Relaxed structures from a DFT study of Cl substituting for Ru at the coincidence interface of RuAl(110) with N-terminated TiN(111)

They can include metastable forms and reference structures, such as a clean host or a free molecule. Learned potentials proposed many of the starting structures, and made any amorphous part.

A periodic cell (Al78ClN84Ru77Ti63), relaxed in r2SCAN with the first 68 atoms held:
303
Lattice="-2.9827 8.4365 0 -17.8964 -4.2182 0 0.0428 -0.6317 20.9972" pbc="T T T"
Ti -6.276 -0.769 17.341
Ti -1.321 0.802 17.264
Ti -15.205 1.019 17.34
Ti -4.257 1.421 17.283
Ti -18.213 1.636 17.342
Ti -11.225 5.445 17.327
Ti -3.301 6.458 17.33
Ti -16.229 -4.036 17.393
Ti -11.24 -2.417 17.398
Ti -17.233 -1.185 17.447
Ti -9.238 -0.168 17.371
Ti -12.188 0.432 17.402
Ti -7.21 2.055 17.411
Ti -16.2 3.789 17.416
Ti -5.223 4.242 17.444
Ti -8.235 4.855 17.353
Ti -6.272 7.06 17.384
Ti -14.247 -1.791 17.511
Ti -10.185 2.658 17.452
Ti -13.209 3.204 17.458
Ti -2.273 3.633 17.485
N -17.883 -4.485 18.329
N -19.894 1.172 18.316
N -3.921 3.05 18.325
N -17.866 3.3 18.32
N -6.909 3.782 18.322
N -18.877 -1.853 18.401
N -2.942 0.342 18.428
N -14.887 2.618 18.404
N -9.933 4.431 18.433
N -4.916 5.973 18.383
N -15.898 -2.361 18.492
N -10.828 -0.698 18.526
N -16.986 0.495 18.493
N -5.899 0.877 18.505
N -8.864 1.602 18.53
N -11.845 2.06 18.506
N -12.892 4.904 18.521
N -12.853 -2.908 18.565
N -7.933 -1.406 18.616
N -13.88 -0.031 18.613
N -7.905 6.545 18.618
Ru -12.301 -0.96 19.931
Ru -15.267 -0.964 19.99
Ru -9.402 -0.799 20.03
Ru -6.415 -0.804 19.986
Al -1.974 1.276 20.005
Ru -18.279 -0.886 20.083
Ru -3.489 -0.833 20.1
Al -13.861 1.266 20.127
Ru -9.4 3.31 20.069
Ru -12.399 3.364 20.076
Al -10.833 5.459 20.068
Al -16.813 -3.007 20.161
Al -10.811 -3.02 20.215
Al -19.839 1.221 20.199
Al -16.813 1.253 20.227
Al -10.934 1.277 20.153
Al -7.927 1.266 20.227
Al -4.974 1.277 20.187
Ru -18.278 3.332 20.22
Ru -3.528 3.348 20.229
Ru -15.349 3.351 20.187
Ru -6.46 3.392 20.171
Al -7.901 5.463 20.235
Al -4.966 5.511 20.235
Ru -3.383 7.598 20.181
Al -13.825 -3.034 20.267
Ru -9.461 6.083 1.149
Ru -18.409 -2.376 1.174
Ru -15.412 -2.379 1.222
Ru -12.383 -2.352 1.228
Al -16.876 -0.273 1.248
Al -13.911 -0.278 1.243
Ru -18.37 1.848 1.203
Ru -15.361 1.815 1.174
Ru -12.412 1.817 1.152
Ru -9.445 1.819 1.203
Ru -6.453 1.85 1.218
Ru -3.45 1.88 1.186
Al -13.863 3.956 1.239
Al -10.918 3.951 1.2
Ru -12.382 6.098 1.181
Ru -6.475 6.078 1.243
Ru -3.476 6.065 1.214
Al -10.929 -0.26 1.257
Al -7.908 -0.253 1.274
Al -2.025 -0.256 1.269
Al -4.958 -0.243 1.275
Al -19.901 3.951 1.313
Al -16.862 3.955 1.316
Al -7.973 3.957 1.273
Al -1.93 3.967 1.275
Al -4.98 3.969 1.353
Al -16.912 -2.398 3.347
Al -13.901 -2.395 3.345
Al -10.893 -2.387 3.326
Ru -15.397 -0.292 3.343
Ru -12.412 -0.281 3.334
Ru -9.421 -0.277 3.349
Al -19.866 1.832 3.34
Al -16.857 1.828 3.297
Al -13.9 1.825 3.312
Al -10.933 1.827 3.313
Al -7.932 1.835 3.333
Ru -15.368 3.939 3.343
Ru -12.401 3.935 3.308
Ru -9.449 3.939 3.32
Al -4.954 6.049 3.344
Al -10.912 6.054 3.321
Al -7.982 6.052 3.304
Ru -18.369 -0.291 3.365
Ru -6.44 -0.268 3.352
Ru -3.472 -0.264 3.37
Al -4.93 1.842 3.352
Al -1.978 1.832 3.357
Ru -18.373 3.937 3.37
Ru -6.46 3.938 3.375
Ru -3.446 3.936 3.388
Ru -3.483 8.16 3.373
Ru -12.383 -2.409 5.432
Al -10.919 -0.29 5.44
Ru -18.309 1.797 5.412
Ru -15.39 1.805 5.444
Ru -12.422 1.818 5.414
Ru -9.421 1.821 5.405
Al -10.941 3.925 5.438
Al -7.958 3.919 5.448
Ru -12.403 6.033 5.431
Ru -9.433 6.041 5.444
Ru -6.503 6.04 5.396
Ru -18.389 -2.435 5.506
Ru -15.39 -2.425 5.454
Al -16.884 -0.333 5.496
Al -13.898 -0.309 5.452
Al -7.913 -0.288 5.461
Al -4.954 -0.27 5.492
Al -2.01 -0.297 5.487
Ru -6.432 1.821 5.459
Ru -3.463 1.84 5.531
Al -19.855 3.904 5.465
Al -16.845 3.926 5.467
Al -13.884 3.919 5.454
Al -4.952 3.929 5.484
Al -1.945 3.914 5.504
Ru -3.461 6.02 5.475
Al -19.656 1.789 7.423
Al -10.9 1.799 7.436
Al -5.149 6.004 7.422
Al -16.903 -2.455 7.541
Al -13.847 -2.413 7.491
Al -10.87 -2.411 7.526
Ru -9.412 -0.307 7.535
Al -13.924 1.792 7.519
Al -7.925 1.797 7.496
Al -10.917 6.027 7.521
Al -7.984 6.02 7.539
Ru -15.375 -0.323 7.596
Ru -12.392 -0.297 7.576
Ru -6.42 -0.306 7.636
Al -16.857 1.787 7.572
Al -4.953 1.821 7.604
Al -1.987 1.788 7.619
Ru -18.339 3.897 7.596
Ru -15.342 3.918 7.607
Ru -12.419 3.898 7.604
Ru -9.455 3.919 7.551
Ru -6.459 3.912 7.585
Ru -3.476 8.047 7.588
Ru -18.385 -0.319 7.696
Ru -3.482 -0.334 7.68
Ru -3.451 3.979 7.689
Cl -3.413 6.053 9.069
Al -7.952 -0.318 9.537
Al -8.009 3.824 9.526
Ru -15.392 -2.429 9.607
Ru -12.439 -2.438 9.623
Al -16.846 -0.407 9.585
Al -10.879 -0.357 9.563
Al -13.867 -0.285 9.601
Ru -9.39 1.747 9.612
Ru -12.301 1.82 9.562
Al -19.766 3.88 9.595
Al -16.855 3.942 9.612
Al -10.87 3.883 9.619
Ru -18.321 -2.598 9.685
Ru -9.39 -2.445 9.675
Al -2.106 -0.363 9.705
Al -5.013 -0.311 9.74
Ru -15.366 1.84 9.706
Ru -6.464 1.808 9.71
Ru -3.435 1.804 9.742
Al -5.032 3.837 9.68
Al -13.845 3.898 9.78
Ru -6.618 5.833 9.815
Ru -9.474 5.983 9.824
Al -1.826 3.802 9.853
Ru -18.164 1.814 9.953
N -7.945 -1.347 11.182
N -0.018 -0.234 11.182
N -6.957 3.716 11.186
N -7.962 6.638 11.205
N -2.986 0.31 11.307
N -16.801 0.496 11.271
N -19.823 1.024 11.25
N -3.996 3.201 11.255
N -17.843 3.391 11.311
N -9.956 4.343 11.303
N -5.032 5.979 11.282
N -18.866 -1.582 11.358
N -10.929 -0.758 11.428
N -5.917 0.799 11.386
N -14.866 2.847 11.395
N -12.903 4.867 11.373
N -12.883 -2.946 11.482
N -15.878 -2.288 11.485
N -13.862 -0.176 11.485
N -8.944 1.454 11.477
N -11.922 2.172 11.467
Ti -13.573 1.588 12.299
Ti -2.658 2.024 12.346
Ti -16.542 2.194 12.292
Ti -5.665 2.583 12.343
Ti -19.533 2.764 12.271
Ti -3.675 4.863 12.322
Ti -14.535 -3.397 12.416
Ti -17.555 -2.781 12.376
Ti -9.577 -1.845 12.412
Ti -7.613 0.373 12.42
Ti -10.622 0.975 12.35
Ti -8.634 3.172 12.382
Ti -6.608 5.431 12.444
Ti -4.606 7.615 12.403
Ti -12.549 -1.237 12.47
Ti -15.541 -0.631 12.472
Ti -4.629 -0.21 12.481
Ti -18.551 -0.019 12.5
Ti -11.579 3.794 12.521
Ti -14.525 4.418 12.523
Ti -9.582 5.989 12.471
N -1.317 0.867 13.638
N -18.19 1.681 13.628
N -2.302 3.671 13.65
N -5.283 4.264 13.624
N -3.287 6.477 13.598
N -16.231 -3.996 13.671
N -14.217 -1.789 13.746
N -17.197 -1.165 13.71
N -6.291 -0.776 13.693
N -9.249 -0.179 13.713
N -12.225 0.44 13.739
N -15.21 1.06 13.696
N -4.294 1.475 13.652
N -7.263 2.05 13.662
N -10.237 2.64 13.714
N -13.217 3.235 13.743
N -16.203 3.846 13.736
N -8.266 4.85 13.662
N -11.236 5.473 13.702
N -6.291 7.064 13.661
N -11.221 -2.371 13.751
Ti -17.861 -4.523 14.818
Ti -2.967 0.285 14.843
Ti -3.937 3.137 14.844
Ti -15.888 -2.287 14.936
Ti -18.871 -1.701 14.875
Ti -7.914 -1.312 14.912
Ti -10.863 -0.716 14.931
Ti -13.866 -0.126 14.944
Ti -16.863 0.508 14.907
Ti -5.95 0.906 14.882
Ti -19.877 1.138 14.853
Ti -8.911 1.514 14.915
Ti -11.904 2.102 14.94
Ti -14.869 2.701 14.923
Ti -17.858 3.303 14.865
Ti -6.939 3.734 14.863
Ti -9.897 4.339 14.912
Ti -4.978 5.948 14.862
Ti -7.944 6.546 14.896
Ti -12.893 -2.892 14.982
Ti -12.878 4.948 14.956
N -1.644 -0.841 16.046
N -14.534 -3.43 16.128
N -17.537 -2.844 16.067
N -4.621 -0.245 16.102
N -18.539 -0.048 16.099
N -7.592 0.379 16.144
N -13.547 1.554 16.148
N -2.636 1.992 16.053
N -16.545 2.173 16.106
N -5.608 2.593 16.077
N -19.532 2.801 16.051
N -8.582 3.19 16.116
N -11.561 3.767 16.141
N -3.624 4.789 16.058
N -6.596 5.407 16.08
N -9.568 6.009 16.113
N -9.568 -1.825 16.156
N -12.555 -1.245 16.192
N -15.548 -0.667 16.169
N -10.562 0.981 16.157
N -14.532 4.366 16.154

A periodic cell (Al78ClN84Ru77Ti63), relaxed in r2SCAN with the first 68 atoms held:
303
Lattice="-2.9827 8.4365 0 -17.8964 -4.2182 0 0.0428 -0.6317 20.9972" pbc="T T T"
Ti -6.276 -0.769 17.341
Ti -1.321 0.802 17.264
Ti -15.205 1.019 17.34
Ti -4.257 1.421 17.283
Ti -18.213 1.636 17.342
Ti -11.225 5.445 17.327
Ti -3.301 6.458 17.33
Ti -16.229 -4.036 17.393
Ti -11.24 -2.417 17.398
Ti -17.233 -1.185 17.447
Ti -9.238 -0.168 17.371
Ti -12.188 0.432 17.402
Ti -7.21 2.055 17.411
Ti -16.2 3.789 17.416
Ti -5.223 4.242 17.444
Ti -8.235 4.855 17.353
Ti -6.272 7.06 17.384
Ti -14.247 -1.791 17.511
Ti -10.185 2.658 17.452
Ti -13.209 3.204 17.458
Ti -2.273 3.633 17.485
N -17.883 -4.485 18.329
N -19.894 1.172 18.316
N -3.921 3.05 18.325
N -17.866 3.3 18.32
N -6.909 3.782 18.322
N -18.877 -1.853 18.401
N -2.942 0.342 18.428
N -14.887 2.618 18.404
N -9.933 4.431 18.433
N -4.916 5.973 18.383
N -15.898 -2.361 18.492
N -10.828 -0.698 18.526
N -16.986 0.495 18.493
N -5.899 0.877 18.505
N -8.864 1.602 18.53
N -11.845 2.06 18.506
N -12.892 4.904 18.521
N -12.853 -2.908 18.565
N -7.933 -1.406 18.616
N -13.88 -0.031 18.613
N -7.905 6.545 18.618
Ru -12.301 -0.96 19.931
Ru -15.267 -0.964 19.99
Ru -9.402 -0.799 20.03
Ru -6.415 -0.804 19.986
Al -1.974 1.276 20.005
Ru -18.279 -0.886 20.083
Ru -3.489 -0.833 20.1
Al -13.861 1.266 20.127
Ru -9.4 3.31 20.069
Ru -12.399 3.364 20.076
Al -10.833 5.459 20.068
Al -16.813 -3.007 20.161
Al -10.811 -3.02 20.215
Al -19.839 1.221 20.199
Al -16.813 1.253 20.227
Al -10.934 1.277 20.153
Al -7.927 1.266 20.227
Al -4.974 1.277 20.187
Ru -18.278 3.332 20.22
Ru -3.528 3.348 20.229
Ru -15.349 3.351 20.187
Ru -6.46 3.392 20.171
Al -7.901 5.463 20.235
Al -4.966 5.511 20.235
Ru -3.383 7.598 20.181
Al -13.825 -3.034 20.267
Ru -9.455 6.104 1.146
Ru -18.413 -2.344 1.157
Ru -15.408 -2.345 1.212
Ru -12.38 -2.323 1.223
Al -16.87 -0.239 1.246
Al -13.907 -0.248 1.25
Ru -15.361 1.848 1.185
Ru -12.411 1.842 1.161
Ru -9.448 1.842 1.209
Ru -18.368 1.878 1.206
Ru -6.457 1.873 1.216
Ru -3.455 1.905 1.175
Al -10.918 3.972 1.206
Ru -12.381 6.121 1.177
Ru -6.475 6.103 1.242
Ru -3.476 6.093 1.208
Al -10.929 -0.236 1.266
Al -7.909 -0.23 1.272
Al -4.961 -0.22 1.265
Al -2.025 -0.229 1.254
Al -19.899 3.983 1.304
Al -16.858 3.985 1.322
Al -13.864 3.982 1.251
Al -7.974 3.979 1.272
Al -4.986 3.997 1.341
Al -1.933 3.998 1.261
Al -16.931 -2.327 3.288
Al -13.889 -2.331 3.327
Al -10.896 -2.34 3.326
Ru -18.382 -0.213 3.345
Ru -15.4 -0.212 3.344
Ru -6.434 -0.225 3.343
Ru -3.472 -0.218 3.349
Al -19.871 1.898 3.337
Al -16.876 1.896 3.341
Al -13.895 1.884 3.345
Al -10.93 1.873 3.343
Al -7.927 1.878 3.34
Al -4.939 1.891 3.33
Al -1.991 1.892 3.314
Ru -12.396 3.977 3.323
Ru -9.438 3.979 3.327
Al -10.89 6.093 3.292
Al -7.957 6.095 3.319
Al -4.957 6.103 3.337
Ru -12.408 -0.23 3.35
Ru -9.413 -0.233 3.353
Ru -0.505 -0.215 3.351
Ru -18.381 4.005 3.367
Ru -15.372 3.997 3.364
Ru -6.458 3.987 3.369
Ru -3.453 3.998 3.361
Ru -18.409 -2.31 5.422
Ru -15.44 -2.314 5.365
Ru -9.362 -2.341 5.378
Ru -9.399 1.879 5.432
Al -7.93 3.993 5.449
Ru -9.413 6.098 5.43
Ru -6.448 6.112 5.432
Ru -12.389 -2.329 5.471
Al -16.902 -0.182 5.459
Al -13.923 -0.206 5.455
Al -10.892 -0.228 5.453
Al -7.888 -0.215 5.459
Al -4.954 -0.218 5.465
Al -1.999 -0.207 5.455
Ru -18.385 1.917 5.462
Ru -15.398 1.931 5.489
Ru -12.413 1.859 5.473
Ru -6.417 1.893 5.461
Ru -3.475 1.904 5.467
Al -19.881 4.012 5.465
Al -16.88 4.02 5.481
Al -13.866 3.995 5.476
Al -10.918 3.965 5.458
Al -4.942 4.012 5.462
Al -1.986 4.02 5.468
Ru -3.469 6.124 5.453
Al -16.935 -2.299 7.433
Al -14.048 -2.297 7.36
Al -10.7 -2.339 7.403
Al -10.866 1.865 7.474
Al -7.874 1.895 7.52
Al -2.017 1.913 7.534
Al -10.871 6.088 7.491
Al -7.947 6.107 7.516
Al -4.947 6.124 7.532
Ru -12.394 -0.264 7.609
Ru -18.421 -0.156 7.593
Ru -15.421 -0.188 7.602
Ru -9.366 -0.244 7.56
Ru -6.396 -0.229 7.637
Ru -3.487 -0.239 7.605
Ru -0.521 -0.213 7.565
Al -19.879 1.937 7.554
Al -13.937 1.918 7.563
Al -4.948 1.907 7.588
Al -16.916 1.955 7.557
Ru -18.364 4.047 7.619
Ru -12.397 3.976 7.629
Ru -9.388 3.998 7.57
Ru -6.417 4.035 7.583
Ru -3.47 4.047 7.63
Ru -15.364 4.106 7.699
Cl -12.366 -2.191 9.167
Al -19.947 4.062 9.544
Ru -18.392 -2.284 9.583
Ru -15.563 -2.278 9.576
Al -16.964 -0.159 9.568
Al -10.747 -0.208 9.597
Al -7.883 -0.205 9.575
Al -2.035 -0.154 9.572
Al -13.994 -0.029 9.596
Ru -12.267 1.847 9.601
Ru -9.325 1.854 9.627
Al -10.807 3.918 9.595
Al -7.874 3.988 9.567
Al -4.899 3.972 9.644
Al -1.992 3.999 9.639
Ru -9.216 -2.384 9.712
Al -4.983 -0.211 9.724
Ru -6.412 1.935 9.729
Ru -3.424 1.887 9.71
Ru -15.51 1.963 9.725
Ru -18.495 2.004 9.792
Al -13.739 3.83 9.806
Al -16.963 4.072 9.764
Ru -9.412 6.047 9.806
Ru -6.428 6.062 9.764
Ru -3.553 6.211 9.876
N -7.916 -1.311 11.188
N -1.951 5.235 11.182
N -7.914 6.599 11.189
N -2.957 0.306 11.265
N -16.745 0.478 11.338
N -3.993 3.147 11.291
N -17.858 3.324 11.35
N -6.979 3.596 11.277
N -9.944 4.334 11.293
N -12.961 4.867 11.31
N -5.018 5.882 11.273
N -2.989 8.08 11.257
N -18.847 -1.659 11.405
N -10.94 -0.75 11.399
N -13.833 -0.239 11.438
N -5.906 0.778 11.358
N -14.877 2.81 11.438
N -12.921 -3.025 11.526
N -15.875 -2.351 11.483
N -8.927 1.417 11.485
N -11.927 2.152 11.502
Ti -13.578 1.546 12.312
Ti -2.628 1.998 12.342
Ti -5.651 2.543 12.348
Ti -19.498 2.754 12.305
Ti -14.533 -3.444 12.449
Ti -17.545 -2.82 12.383
Ti -9.577 -1.863 12.369
Ti -12.544 -1.304 12.446
Ti -15.522 -0.679 12.446
Ti -10.615 0.966 12.361
Ti -16.508 2.144 12.404
Ti -8.631 3.15 12.381
Ti -3.652 4.762 12.398
Ti -6.604 5.363 12.423
Ti -4.604 7.613 12.39
Ti -4.619 -0.243 12.47
Ti -18.52 -0.05 12.457
Ti -7.606 0.349 12.463
Ti -11.593 3.782 12.513
Ti -14.563 4.4 12.522
Ti -9.559 5.969 12.463
N -1.319 0.829 13.644
N -18.2 1.642 13.65
N -5.279 4.224 13.64
N -3.295 6.444 13.616
N -6.278 7.03 13.64
N -16.224 -4.03 13.693
N -11.22 -2.383 13.737
N -17.198 -1.192 13.693
N -6.278 -0.798 13.686
N -9.259 -0.197 13.71
N -12.229 0.408 13.729
N -15.193 1.022 13.702
N -4.288 1.438 13.658
N -7.263 2.021 13.686
N -10.246 2.629 13.715
N -13.217 3.222 13.745
N -2.295 3.652 13.65
N -8.252 4.83 13.654
N -11.242 5.468 13.678
N -14.213 -1.812 13.751
N -16.204 3.817 13.765
Ti -17.867 -4.552 14.821
Ti -2.974 0.258 14.843
Ti -15.889 -2.309 14.943
Ti -18.881 -1.718 14.869
Ti -7.911 -1.329 14.906
Ti -10.866 -0.728 14.927
Ti -13.875 -0.136 14.937
Ti -16.868 0.479 14.903
Ti -5.952 0.874 14.892
Ti -19.864 1.105 14.866
Ti -8.919 1.497 14.933
Ti -11.905 2.09 14.939
Ti -14.857 2.691 14.937
Ti -3.945 3.103 14.862
Ti -17.863 3.277 14.886
Ti -6.931 3.704 14.869
Ti -9.907 4.328 14.902
Ti -12.877 4.942 14.944
Ti -4.987 5.923 14.869
Ti -7.945 6.529 14.891
Ti -12.897 -2.912 14.989
N -1.647 -0.856 16.048
N -14.536 -3.439 16.134
N -17.539 -2.856 16.065
N -4.617 -0.26 16.105
N -18.539 -0.067 16.103
N -7.595 0.371 16.146
N -2.631 1.975 16.053
N -16.54 2.156 16.111
N -5.607 2.578 16.082
N -19.535 2.786 16.059
N -8.585 3.184 16.116
N -11.559 3.763 16.138
N -3.622 4.774 16.058
N -6.596 5.394 16.081
N -9.568 5.998 16.113
N -9.57 -1.833 16.152
N -12.555 -1.252 16.192
N -15.545 -0.682 16.172
N -10.566 0.975 16.159
N -13.545 1.542 16.15
N -14.527 4.359 16.159

A periodic cell (Al78ClN84Ru77Ti63), relaxed in r2SCAN with the first 68 atoms held:
303
Lattice="-2.9827 8.4365 0 -17.8964 -4.2182 0 0.0428 -0.6317 20.9972" pbc="T T T"
Ti -6.276 -0.769 17.341
Ti -1.321 0.802 17.264
Ti -15.205 1.019 17.34
Ti -4.257 1.421 17.283
Ti -18.213 1.636 17.342
Ti -11.225 5.445 17.327
Ti -3.301 6.458 17.33
Ti -16.229 -4.036 17.393
Ti -11.24 -2.417 17.398
Ti -17.233 -1.185 17.447
Ti -9.238 -0.168 17.371
Ti -12.188 0.432 17.402
Ti -7.21 2.055 17.411
Ti -16.2 3.789 17.416
Ti -5.223 4.242 17.444
Ti -8.235 4.855 17.353
Ti -6.272 7.06 17.384
Ti -14.247 -1.791 17.511
Ti -10.185 2.658 17.452
Ti -13.209 3.204 17.458
Ti -2.273 3.633 17.485
N -17.883 -4.485 18.329
N -19.894 1.172 18.316
N -3.921 3.05 18.325
N -17.866 3.3 18.32
N -6.909 3.782 18.322
N -18.877 -1.853 18.401
N -2.942 0.342 18.428
N -14.887 2.618 18.404
N -9.933 4.431 18.433
N -4.916 5.973 18.383
N -15.898 -2.361 18.492
N -10.828 -0.698 18.526
N -16.986 0.495 18.493
N -5.899 0.877 18.505
N -8.864 1.602 18.53
N -11.845 2.06 18.506
N -12.892 4.904 18.521
N -12.853 -2.908 18.565
N -7.933 -1.406 18.616
N -13.88 -0.031 18.613
N -7.905 6.545 18.618
Ru -12.301 -0.96 19.931
Ru -15.267 -0.964 19.99
Ru -9.402 -0.799 20.03
Ru -6.415 -0.804 19.986
Al -1.974 1.276 20.005
Ru -18.279 -0.886 20.083
Ru -3.489 -0.833 20.1
Al -13.861 1.266 20.127
Ru -9.4 3.31 20.069
Ru -12.399 3.364 20.076
Al -10.833 5.459 20.068
Al -16.813 -3.007 20.161
Al -10.811 -3.02 20.215
Al -19.839 1.221 20.199
Al -16.813 1.253 20.227
Al -10.934 1.277 20.153
Al -7.927 1.266 20.227
Al -4.974 1.277 20.187
Ru -18.278 3.332 20.22
Ru -3.528 3.348 20.229
Ru -15.349 3.351 20.187
Ru -6.46 3.392 20.171
Al -7.901 5.463 20.235
Al -4.966 5.511 20.235
Ru -3.383 7.598 20.181
Al -13.825 -3.034 20.267
Ru -12.403 1.838 1.148
Ru -15.408 -2.354 1.219
Ru -18.407 -2.346 1.169
Ru -12.378 -2.331 1.226
Al -13.903 -0.256 1.24
Al -16.869 -0.247 1.248
Ru -15.36 1.84 1.172
Ru -9.441 1.842 1.202
Ru -18.369 1.875 1.202
Ru -6.455 1.875 1.216
Ru -3.451 1.907 1.179
Al -13.858 3.979 1.24
Al -10.912 3.974 1.2
Ru -12.38 6.119 1.18
Ru -9.457 6.106 1.151
Ru -6.479 6.106 1.239
Ru -3.476 6.092 1.205
Al -10.922 -0.24 1.256
Al -7.906 -0.231 1.269
Al -4.961 -0.218 1.268
Al -2.023 -0.226 1.258
Al -19.898 3.981 1.312
Al -16.861 3.98 1.321
Al -7.975 3.982 1.269
Al -4.987 3.997 1.342
Al -1.928 3.995 1.268
Al -16.901 -2.337 3.347
Al -13.89 -2.348 3.349
Al -10.887 -2.345 3.334
Ru -15.383 -0.244 3.335
Ru -12.394 -0.242 3.333
Ru -9.411 -0.234 3.347
Ru -6.44 -0.222 3.344
Al -19.865 1.894 3.333
Al -16.876 1.879 3.31
Al -13.865 1.868 3.275
Al -10.912 1.872 3.311
Al -7.927 1.881 3.335
Al -4.944 1.896 3.333
Al -1.978 1.895 3.339
Ru -15.36 3.984 3.345
Ru -12.387 3.983 3.307
Ru -9.436 3.989 3.323
Al -10.905 6.098 3.318
Al -7.961 6.105 3.326
Al -4.976 6.109 3.313
Ru -18.372 -0.222 3.355
Ru -3.473 -0.207 3.354
Ru -0.502 -0.207 3.361
Ru -18.372 3.994 3.378
Ru -6.465 3.992 3.368
Ru -3.455 3.999 3.364
Ru -9.402 -2.339 5.435
Al -13.878 -0.253 5.442
Al -10.894 -0.227 5.439
Ru -15.325 1.882 5.362
Ru -12.39 1.883 5.397
Ru -9.4 1.894 5.417
Al -10.913 3.992 5.444
Ru -9.426 6.111 5.44
Ru -6.453 6.126 5.436
Ru -3.516 6.128 5.401
Ru -15.369 -2.366 5.476
Ru -12.375 -2.35 5.453
Ru -18.391 -2.284 5.477
Al -16.85 -0.226 5.453
Al -7.903 -0.215 5.457
Al -4.966 -0.208 5.464
Al -1.997 -0.177 5.465
Ru -18.364 1.898 5.467
Ru -6.43 1.899 5.464
Ru -3.486 1.916 5.476
Al -19.886 4.014 5.465
Al -16.83 3.987 5.474
Al -13.869 3.998 5.464
Al -7.937 4.009 5.453
Al -4.958 4.012 5.467
Al -1.993 4.024 5.473
Al -20.039 1.931 7.41
Al -16.662 1.889 7.377
Al -10.873 1.886 7.45
Al -13.835 -2.35 7.537
Al -16.879 -2.316 7.497
Al -10.846 -2.33 7.534
Ru -9.381 -0.222 7.542
Al -13.869 1.88 7.46
Al -7.895 1.905 7.524
Al -2.031 1.932 7.541
Al -10.902 6.105 7.523
Al -7.964 6.116 7.522
Al -4.967 6.141 7.542
Ru -15.354 -0.222 7.589
Ru -12.365 -0.223 7.558
Ru -6.419 -0.222 7.64
Ru -3.508 -0.227 7.599
Ru -0.511 -0.197 7.581
Ru -18.375 -0.124 7.596
Al -4.972 1.914 7.592
Ru -18.34 3.938 7.625
Ru -12.391 3.986 7.587
Ru -9.408 4.01 7.575
Ru -6.434 4.045 7.589
Ru -15.35 3.994 7.668
Ru -3.477 4.059 7.651
Cl -18.278 1.876 9.095
Al -10.847 -0.231 9.537
Al -17.017 -4.262 9.565
Ru -15.438 -2.345 9.596
Ru -18.434 -2.204 9.586
Al -16.791 -0.269 9.608
Al -13.832 -0.281 9.577
Al -7.928 -0.211 9.568
Al -2.063 -0.131 9.554
Ru -12.299 1.896 9.56
Ru -9.365 1.854 9.626
Al -10.855 3.957 9.591
Al -7.902 3.986 9.578
Ru -12.369 -2.324 9.656
Ru -9.34 -2.345 9.709
Al -5.017 -0.206 9.719
Ru -15.168 1.91 9.692
Ru -6.438 1.937 9.734
Ru -3.456 1.893 9.712
Al -4.941 3.983 9.658
Al -2.078 4.033 9.707
Al -13.785 4.013 9.752
Al -16.821 4.069 9.815
Ru -9.433 6.044 9.813
Ru -6.473 6.076 9.773
Ru -3.642 6.253 9.923
N -7.938 -1.329 11.172
N -2.007 5.233 11.232
N -7.931 6.599 11.2
N -2.952 0.307 11.268
N -16.807 0.479 11.341
N -4.002 3.148 11.297
N -6.991 3.593 11.281
N -9.948 4.324 11.288
N -5.071 5.868 11.305
N -2.941 8.043 11.267
N -18.868 -1.681 11.426
N -10.956 -0.793 11.367
N -5.912 0.775 11.355
N -14.872 2.816 11.426
N -17.806 3.342 11.354
N -12.904 4.862 11.363
N -12.907 -3.008 11.452
N -15.866 -2.328 11.501
N -13.878 -0.159 11.466
N -8.938 1.41 11.471
N -11.945 2.141 11.479
Ti -10.636 0.953 12.33
Ti -19.453 2.757 12.32
Ti -17.537 -2.816 12.371
Ti -9.58 -1.863 12.419
Ti -12.56 -1.263 12.449
Ti -18.537 -0.024 12.409
Ti -13.582 1.56 12.361
Ti -2.642 1.986 12.357
Ti -16.546 2.163 12.364
Ti -5.661 2.542 12.35
Ti -8.642 3.141 12.385
Ti -3.647 4.768 12.393
Ti -6.612 5.361 12.443
Ti -4.591 7.597 12.361
Ti -14.534 -3.415 12.466
Ti -15.544 -0.65 12.456
Ti -4.627 -0.249 12.47
Ti -7.615 0.343 12.452
Ti -11.59 3.776 12.501
Ti -14.531 4.387 12.54
Ti -9.569 5.969 12.461
N -1.319 0.82 13.643
N -18.195 1.638 13.648
N -3.297 6.439 13.612
N -6.281 7.032 13.647
N -16.218 -4.027 13.681
N -11.229 -2.376 13.738
N -17.212 -1.192 13.695
N -6.282 -0.8 13.685
N -9.259 -0.195 13.707
N -12.226 0.417 13.735
N -15.208 1.032 13.713
N -4.294 1.435 13.66
N -7.268 2.014 13.683
N -10.246 2.616 13.71
N -13.214 3.227 13.749
N -2.307 3.648 13.658
N -5.3 4.216 13.658
N -8.264 4.825 13.66
N -11.236 5.458 13.69
N -14.208 -1.796 13.757
N -16.197 3.832 13.753
Ti -17.868 -4.554 14.815
Ti -2.975 0.253 14.844
Ti -15.887 -2.326 14.941
Ti -18.882 -1.718 14.874
Ti -7.909 -1.327 14.906
Ti -10.867 -0.724 14.921
Ti -13.878 -0.142 14.941
Ti -16.872 0.486 14.898
Ti -5.952 0.871 14.889
Ti -19.867 1.103 14.866
Ti -8.924 1.488 14.924
Ti -11.901 2.094 14.937
Ti -14.866 2.695 14.94
Ti -3.957 3.095 14.873
Ti -17.85 3.285 14.889
Ti -6.941 3.697 14.879
Ti -9.906 4.324 14.907
Ti -12.881 4.938 14.95
Ti -4.988 5.92 14.87
Ti -7.956 6.523 14.898
Ti -12.883 -2.906 14.984
N -1.645 -0.857 16.048
N -14.534 -3.438 16.133
N -17.538 -2.853 16.063
N -4.618 -0.263 16.105
N -18.541 -0.068 16.103
N -7.597 0.367 16.146
N -13.548 1.542 16.15
N -2.632 1.973 16.051
N -16.541 2.155 16.113
N -5.613 2.576 16.085
N -19.533 2.787 16.055
N -8.592 3.18 16.118
N -11.563 3.76 16.14
N -3.624 4.773 16.058
N -6.6 5.392 16.082
N -9.573 5.996 16.114
N -9.57 -1.831 16.153
N -12.555 -1.25 16.192
N -15.546 -0.679 16.169
N -10.568 0.973 16.159
N -14.528 4.361 16.16
